Relaxed structures: Pnma MoO3(100) on I-42m Cu2WS4(001)

2 cells of MoO3(100) on 1 of Cu2WS4(001), with [01-1] along [100]; the film is strained by +3.5% and −2.2% in the plane and −1.2% along its normal. The learned potential PET-MAD placed the film on the substrate, for up to three pairs of terminations. DFT then relaxed up to 6 Å on each side of the interface, with the rest of the substrate held and the rest of the film rigid, and the same atoms of each slab alone.

The interface (8 Cu, 12 Mo, 36 O, 16 S and 4 W atoms), relaxed in r2SCAN+rVV10:
76
Lattice="5.3975 0 0 0 5.3975 0 0 0 53.76" pbc="T T F"
S 1.407 1.408 7.184
S 3.988 3.987 7.184
Cu 2.697 0 8.483
Cu 0 2.694 8.487
W 2.698 2.698 8.472
S 3.982 1.41 9.77
S 1.409 3.984 9.77
S 1.288 1.288 12.302
S 4.109 4.109 12.302
W 0 0 13.591
Cu 2.699 0 13.591
Cu 0 2.699 13.591
S 4.109 1.288 14.88
S 1.288 4.109 14.88
S 1.411 1.411 17.354
S 3.987 3.987 17.354
Cu 2.699 0 18.643
Cu 0 2.699 18.643
W 2.699 2.699 18.643
S 3.987 1.411 19.932
S 1.411 3.987 19.932
S 1.309 1.278 22.421
S 4.129 4.098 22.421
Cu 0.019 2.688 23.712
W 0.021 5.386 23.714
Cu 2.719 5.387 23.712
S 4.127 1.28 24.991
S 1.313 4.094 24.99
O 1.435 1.389 26.841
O 4.029 3.983 26.832
Mo 1.297 1.257 28.502
Mo 3.983 3.943 28.502
O 0.056 0.01 28.685
O 2.756 2.709 28.798
O 2.788 0.041 28.964
O 0.089 2.74 28.964
O 1.448 1.393 30.837
O 4.175 4.119 30.843
O 4.184 1.453 31.054
O 1.507 4.13 31.055
Mo 2.96 0.21 31.311
Mo 0.262 2.908 31.311
O 2.875 0.118 32.974
O 0.176 2.817 32.974
O 0.173 0.12 33.547
O 2.872 2.819 33.547
Mo 0.249 0.209 35.216
Mo 2.948 2.908 35.216
O 1.54 1.373 35.471
O 4.238 4.072 35.471
O 4.186 1.365 35.691
O 1.487 4.063 35.691
O 0.107 0.006 37.555
O 2.805 2.705 37.555
O 0.058 2.689 37.776
O 2.757 5.388 37.776
Mo 4.026 1.177 38.031
Mo 1.327 3.876 38.031
O 4.107 1.267 39.699
O 1.408 3.965 39.699
O 1.404 1.268 40.277
O 4.103 3.967 40.277
Mo 1.314 1.188 41.942
Mo 4.013 3.887 41.942
O 2.789 2.646 42.2
O 0.09 5.345 42.2
O 0.119 2.676 42.408
O 2.818 5.375 42.408
O 1.476 1.33 44.294
O 4.174 4.029 44.294
O 4.214 1.362 44.524
O 1.516 4.061 44.524
Mo 2.954 0.149 44.775
Mo 0.255 2.848 44.775
O 2.868 0.053 46.435
O 0.169 2.751 46.435

The strained slab of Pnma MoO3(100) alone (12 Mo and 36 O atoms), relaxed in r2SCAN+rVV10:
48
Lattice="5.3975 0 0 0 5.3975 0 0 0 33.6" pbc="T T F"
O 1.378 1.349 7.058
O 4.075 4.048 7.058
Mo 1.288 1.266 8.719
Mo 3.986 3.965 8.718
O 0.074 0.012 8.971
O 2.773 2.711 8.975
O 2.808 0.057 9.188
O 0.108 2.755 9.187
O 1.47 1.425 11.074
O 4.169 4.125 11.074
O 4.209 1.463 11.284
O 1.51 4.161 11.283
Mo 2.972 0.238 11.54
Mo 0.273 2.937 11.54
O 2.886 0.145 13.205
O 0.187 2.844 13.205
O 0.184 0.147 13.778
O 2.883 2.846 13.778
Mo 0.26 0.236 15.447
Mo 2.959 2.935 15.447
O 1.551 1.4 15.702
O 4.25 4.099 15.702
O 4.197 1.392 15.922
O 1.498 4.09 15.922
O 0.118 0.033 17.786
O 2.817 2.732 17.786
O 2.768 0.017 18.007
O 0.069 2.716 18.007
Mo 4.037 1.204 18.262
Mo 1.338 3.903 18.262
O 4.118 1.294 19.93
O 1.419 3.992 19.93
O 1.415 1.296 20.508
O 4.114 3.994 20.508
Mo 1.325 1.216 22.173
Mo 4.024 3.914 22.173
O 2.8 2.673 22.431
O 0.102 5.372 22.431
O 2.829 0.005 22.639
O 0.13 2.704 22.639
O 1.487 1.357 24.525
O 4.185 4.056 24.525
O 4.225 1.389 24.755
O 1.527 4.088 24.755
Mo 2.965 0.176 25.006
Mo 0.267 2.875 25.006
O 2.879 0.08 26.665
O 0.181 2.779 26.665
